Relaxed structures: P-6m2 WC(10-11) on P63/mmc SrAgP(0001)

6 cells of WC(10-11) on 4 of SrAgP(0001), with [10-1-2] along [01-10]; the film is strained by +0.8% and +0.4% in the plane and −0.3% along its normal. The learned potential PET-MAD placed the film on the substrate, for up to three pairs of terminations. DFT then relaxed up to 6 Å on each side of the interface, with the rest of the substrate held and the rest of the film rigid, and the same atoms of each slab alone.

The interface (24 Ag, 42 C, 24 P, 24 Sr and 42 W atoms), relaxed in r2SCAN+rVV10:
156
Lattice="-6.591 -3.8053 0 4.394 -7.6106 0 0 0 51.2" pbc="T T F"
Ag 0.385 -4.852 6.59
Ag -1.812 -1.047 6.59
P 2.133 -6.38 7.209
P -0.064 -2.574 7.209
Sr 2.095 -3.865 8.899
Sr -0.101 -0.06 8.899
Sr 0.096 -7.554 8.993
Sr -2.101 -3.749 8.993
Ag -2.211 -6.35 10.92
Ag -4.408 -2.545 10.92
P -2.18 -8.869 10.958
Ag 2.224 -6.329 11.003
P -4.377 -5.064 10.958
Ag 0.027 -2.523 11.003
P -0.011 -5.08 11.056
P -2.208 -1.274 11.056
Sr 0 -7.611 13.044
Sr -2.197 -3.805 13.044
Sr 2.197 -3.805 13.044
Sr 0 0 13.044
Ag -2.197 -8.879 15.107
P -2.197 -6.342 15.107
P 2.197 -6.342 15.107
Ag -4.394 -5.074 15.107
Ag 0 -5.074 15.107
P -4.394 -2.537 15.107
P 0 -2.537 15.107
Ag -2.197 -1.268 15.107
Sr 0 -7.611 17.169
Sr -2.197 -3.805 17.169
Sr 2.197 -3.805 17.169
Sr 0 0 17.169
P -2.197 -8.879 19.232
Ag -2.197 -6.342 19.232
Ag 2.197 -6.342 19.232
P -4.394 -5.074 19.232
P 0 -5.074 19.232
Ag -4.394 -2.537 19.232
Ag 0 -2.537 19.232
P -2.197 -1.268 19.232
Sr 0 -7.611 21.295
Sr -2.197 -3.805 21.295
Sr 2.197 -3.805 21.295
Sr 0 0 21.295
Ag -2.197 -8.879 23.358
P -2.197 -6.342 23.358
P 2.197 -6.342 23.358
Ag -4.394 -5.074 23.358
Ag 0 -5.074 23.358
P -4.394 -2.537 23.358
P 0 -2.537 23.358
Ag -2.197 -1.268 23.358
Sr 0 -7.611 25.421
Sr -2.197 -3.805 25.421
Sr 2.197 -3.805 25.421
Sr 0 0 25.421
P -4.37 -5.042 27.316
Ag 0.071 -2.634 27.443
P -2.154 -1.274 27.362
Ag 0.037 -10.035 27.495
P -2.22 -8.834 27.544
Ag 2.102 -6.377 27.518
Ag -2.236 -6.313 27.646
P -0.031 -5.109 27.65
Sr -6.53 -3.871 29.058
Sr -2.151 -3.497 29.638
Sr 2.17 -4.042 29.676
Sr -0.252 -7.49 30.121
P -2.892 -5.785 31.211
P -4.662 -2.782 31.184
Ag 0.711 -1.851 31.405
Ag 3.499 -6.521 31.522
W -4.008 -4.423 33.122
W -1.079 -9.411 33.23
W -2.516 -7.03 33.214
W 0.029 -3.83 33.227
W -1.46 -1.244 33.199
W 1.417 -6.308 33.254
C -3.202 -9.028 33.529
C 0.826 -8.359 33.515
C -4.705 -6.536 33.514
C -0.637 -5.881 33.527
C -6.165 -3.977 33.519
C -2.105 -3.324 33.474
W 3.679 -6.756 35.039
W -1.838 -4.852 35.014
W 2.208 -4.21 35.045
W -3.286 -2.317 35.014
W 0.749 -1.674 35.027
W -0.359 -7.385 35.072
C -3.97 -4.397 35.322
C 0.055 -3.764 35.334
C -1.397 -1.229 35.32
C -1.026 -9.483 35.376
C -2.515 -6.92 35.373
C 1.526 -6.296 35.356
W -2.206 -8.454 36.931
W 1.823 -7.822 36.921
W -3.667 -5.91 36.919
W 0.355 -5.28 36.926
W -5.126 -3.381 36.918
W -1.108 -2.746 36.915
C -0.311 -7.36 37.239
C 3.717 -6.727 37.226
C -1.776 -4.817 37.221
C 2.248 -4.189 37.232
C -3.235 -2.287 37.218
C 0.785 -1.653 37.22
W -0.019 -8.882 38.79
W -1.484 -6.345 38.79
W 2.544 -5.711 38.79
W -2.948 -3.809 38.79
W 1.079 -3.174 38.79
W -0.385 -0.638 38.79
C -2.156 -8.424 39.108
C 1.872 -7.79 39.108
C -3.62 -5.888 39.108
C 0.407 -5.253 39.108
C -5.085 -3.351 39.108
C -1.057 -2.716 39.108
W -1.865 -9.948 40.676
W -3.33 -7.411 40.676
W 0.698 -6.777 40.676
W -4.794 -4.874 40.676
W -0.767 -4.24 40.676
W -2.231 -1.703 40.676
C 0.029 -8.855 40.983
C -1.436 -6.318 40.983
C 2.592 -5.684 40.983
C -2.9 -3.781 40.983
C 1.127 -3.147 40.983
C -0.337 -0.61 40.983
W -1.15 -7.842 42.576
W 2.878 -7.208 42.576
W -2.614 -5.305 42.576
W 1.414 -4.671 42.576
W -4.079 -2.768 42.576
W -0.051 -2.134 42.576
C -1.828 -9.926 42.872
C -3.292 -7.389 42.872
C 0.736 -6.755 42.872
C -4.757 -4.853 42.872
C -0.729 -4.218 42.872
C -2.194 -1.681 42.872
W -3.032 -8.929 44.417
W 0.996 -8.294 44.417
W -4.496 -6.392 44.417
W -0.469 -5.758 44.417
W -5.961 -3.855 44.417
W -1.933 -3.221 44.417
C -1.075 -7.797 44.703
C 2.953 -7.163 44.703
C -2.54 -5.26 44.703
C 1.488 -4.626 44.703
C -4.004 -2.723 44.703
C 0.023 -2.089 44.703

The strained slab of P-6m2 WC(10-11) alone (42 C and 42 W atoms), relaxed in r2SCAN+rVV10:
84
Lattice="-6.591 -3.8053 0 4.394 -7.6106 0 0 0 25.6" pbc="T T F"
W -1.091 -9.469 7.069
W -2.555 -6.932 7.069
W 1.472 -6.298 7.069
W -4.02 -4.395 7.069
W 0.008 -3.761 7.069
W -1.457 -1.224 7.069
C -3.213 -9.003 7.301
C 0.815 -8.369 7.301
C -4.678 -6.466 7.301
C -0.65 -5.832 7.301
C -6.142 -3.93 7.301
C -2.114 -3.295 7.301
W -0.357 -7.354 8.865
W 3.671 -6.72 8.865
W -1.822 -4.818 8.865
W 2.206 -4.183 8.865
W -3.286 -2.281 8.865
W 0.741 -1.647 8.865
C -1.035 -9.437 9.153
C -2.5 -6.901 9.153
C 1.528 -6.266 9.153
C -3.965 -4.364 9.153
C 0.063 -3.729 9.153
C -1.401 -1.193 9.153
W -2.206 -8.422 10.741
W 1.822 -7.788 10.741
W -3.671 -5.885 10.741
W 0.357 -5.251 10.741
W -5.136 -3.348 10.741
W -1.108 -2.714 10.741
C -0.312 -7.328 11.047
C 3.716 -6.694 11.047
C -1.777 -4.792 11.047
C 2.251 -4.157 11.047
C -3.241 -2.255 11.047
C 0.786 -1.62 11.047
W -0.022 -8.852 12.612
W -1.487 -6.315 12.612
W 2.541 -5.681 12.612
W -2.951 -3.779 12.612
W 1.076 -3.144 12.612
W -0.388 -0.608 12.612
C -2.159 -8.394 12.93
C 1.869 -7.76 12.93
C -3.623 -5.857 12.93
C 0.404 -5.223 12.93
C -5.088 -3.321 12.93
C -1.06 -2.686 12.93
W -1.868 -9.918 14.498
W -3.333 -7.381 14.498
W 0.695 -6.747 14.498
W -4.797 -4.844 14.498
W -0.77 -4.21 14.498
W -2.234 -1.673 14.498
C 0.026 -8.825 14.805
C -1.439 -6.288 14.805
C 2.589 -5.654 14.805
C -2.903 -3.751 14.805
C 1.124 -3.117 14.805
C -0.34 -0.58 14.805
W -1.153 -7.812 16.398
W 2.875 -7.178 16.398
W -2.617 -5.275 16.398
W 1.411 -4.641 16.398
W -4.082 -2.738 16.398
W -0.054 -2.104 16.398
C -1.831 -9.896 16.694
C -3.295 -7.359 16.694
C 0.733 -6.725 16.694
C -4.76 -4.822 16.694
C -0.732 -4.188 16.694
C -2.197 -1.651 16.694
W -3.035 -8.899 18.239
W 0.993 -8.264 18.239
W -4.499 -6.362 18.239
W -0.472 -5.728 18.239
W -5.964 -3.825 18.239
W -1.936 -3.191 18.239
C -1.078 -7.767 18.524
C 2.95 -7.133 18.524
C -2.543 -5.23 18.524
C 1.485 -4.596 18.524
C -4.007 -2.693 18.524
C 0.02 -2.059 18.524

The interface (24 Ag, 42 C, 24 P, 24 Sr and 42 W atoms), relaxed in r2SCAN+rVV10:
156
Lattice="-6.591 -3.8053 0 4.394 -7.6106 0 0 0 51.2" pbc="T T F"
Sr -2.11 -11.363 6.673
Sr -4.307 -7.558 6.673
Ag -0.117 -5.142 8.126
Ag -2.314 -1.337 8.126
P 2.198 -6.341 8.199
P 0.001 -2.536 8.199
Ag -2.113 -8.83 8.414
Ag -4.31 -5.025 8.414
P -0.034 -10.166 8.561
P -2.231 -6.36 8.561
Sr 0.042 -7.587 10.363
Sr -2.155 -3.781 10.363
Sr 2.164 -3.825 10.423
Sr -0.033 -0.02 10.423
P -2.197 -8.879 12.451
Ag -2.197 -6.342 12.451
Ag 2.197 -6.342 12.451
P -4.394 -5.074 12.451
P 0 -5.074 12.451
Ag -4.394 -2.537 12.451
Ag 0 -2.537 12.451
P -2.197 -1.268 12.451
Sr 0 -7.611 14.514
Sr -2.197 -3.805 14.514
Sr 2.197 -3.805 14.514
Sr 0 0 14.514
Ag -2.197 -8.879 16.577
P -2.197 -6.342 16.577
P 2.197 -6.342 16.577
Ag -4.394 -5.074 16.577
Ag 0 -5.074 16.577
P -4.394 -2.537 16.577
P 0 -2.537 16.577
Ag -2.197 -1.268 16.577
Sr 0 -7.611 18.64
Sr -2.197 -3.805 18.64
Sr 2.197 -3.805 18.64
Sr 0 0 18.64
P -2.197 -8.879 20.702
Ag -2.197 -6.342 20.702
Ag 2.197 -6.342 20.702
P -4.394 -5.074 20.702
P 0 -5.074 20.702
Ag -4.394 -2.537 20.702
Ag 0 -2.537 20.702
P -2.197 -1.268 20.702
Sr 0 -7.611 22.765
Sr -2.197 -3.805 22.765
Sr 2.197 -3.805 22.765
Sr 0 0 22.765
Ag -2.197 -8.879 24.828
P -2.197 -6.342 24.828
P 2.197 -6.342 24.828
Ag -4.394 -5.074 24.828
Ag 0 -5.074 24.828
P -4.394 -2.537 24.828
P 0 -2.537 24.828
Ag -2.197 -1.268 24.828
Sr 0.065 -7.573 26.897
Sr -2.131 -3.767 26.866
Sr 4.338 -7.63 26.962
Sr 2.149 -3.844 26.958
P -4.331 -5.035 28.675
P -2.147 -8.851 28.756
Ag -0.07 -10.169 28.871
Ag -2.256 -6.393 28.855
P 2.267 -8.824 29.141
P 0.078 -5.04 29.106
Ag 0.174 -2.435 29.291
Ag 2.364 -6.243 29.38
Sr -2.29 -3.87 30.555
Sr -0.09 -7.649 30.692
W 2.337 -7.949 32.998
W -3.215 -6.084 33.032
W 0.853 -5.38 33
W -4.697 -3.51 33.03
W -1.826 -8.64 33.066
W -0.584 -2.85 33.062
C 0.377 -9.047 33.21
C -1.078 -6.529 33.209
C -2.512 -3.962 33.223
C 2.923 -5.898 33.283
C 1.501 -3.333 33.289
C 0.041 -0.802 33.287
W -2.477 -10.712 34.842
W -3.946 -8.168 34.843
W 0.091 -7.533 34.79
W -5.388 -5.623 34.845
W -1.365 -4.997 34.802
W -2.834 -2.452 34.801
C -1.792 -8.621 35.134
C 2.229 -7.99 35.106
C -3.246 -6.078 35.116
C 0.765 -5.454 35.106
C -4.711 -3.54 35.115
C -0.694 -2.914 35.134
W -0.617 -9.634 36.701
W -2.082 -7.097 36.701
W 1.937 -6.468 36.7
W -3.544 -4.558 36.701
W 0.474 -3.932 36.707
W -0.992 -1.391 36.706
C -2.515 -10.731 37.015
C -3.981 -8.192 37.015
C 0.047 -7.559 36.997
C -5.443 -5.654 37.018
C -1.415 -5.022 37.002
C -2.881 -2.483 37.002
W -2.804 -9.205 38.573
W 1.224 -8.571 38.573
W -4.269 -6.668 38.573
W -0.241 -6.034 38.573
W -5.733 -4.131 38.573
W -1.705 -3.497 38.573
C -0.668 -9.662 38.891
C -2.132 -7.126 38.891
C 1.895 -6.492 38.891
C -3.597 -4.589 38.891
C 0.431 -3.955 38.891
C -1.034 -1.418 38.891
W -0.958 -8.139 40.459
W 3.07 -7.505 40.459
W -2.423 -5.602 40.459
W 1.605 -4.968 40.459
W -3.887 -3.065 40.459
W 0.14 -2.431 40.459
C -2.852 -9.233 40.766
C 1.176 -8.598 40.766
C -4.317 -6.696 40.766
C -0.289 -6.062 40.766
C -5.781 -4.159 40.766
C -1.754 -3.525 40.766
W -1.675 -10.243 42.359
W -3.14 -7.706 42.359
W 0.888 -7.072 42.359
W -4.604 -5.169 42.359
W -0.577 -4.535 42.359
W -2.041 -1.998 42.359
C -0.996 -8.161 42.655
C 3.032 -7.527 42.655
C -2.46 -5.624 42.655
C 1.567 -4.99 42.655
C -3.925 -3.087 42.655
C 0.103 -2.453 42.655
W 0.207 -9.156 44.2
W -1.258 -6.619 44.2
W 2.77 -5.985 44.2
W -2.722 -4.082 44.2
W 1.306 -3.448 44.2
W -0.159 -0.911 44.2
C -1.751 -10.285 44.485
C -3.216 -7.748 44.485
C 0.812 -7.114 44.485
C -4.68 -5.211 44.485
C -0.653 -4.577 44.485
C -2.117 -2.04 44.485
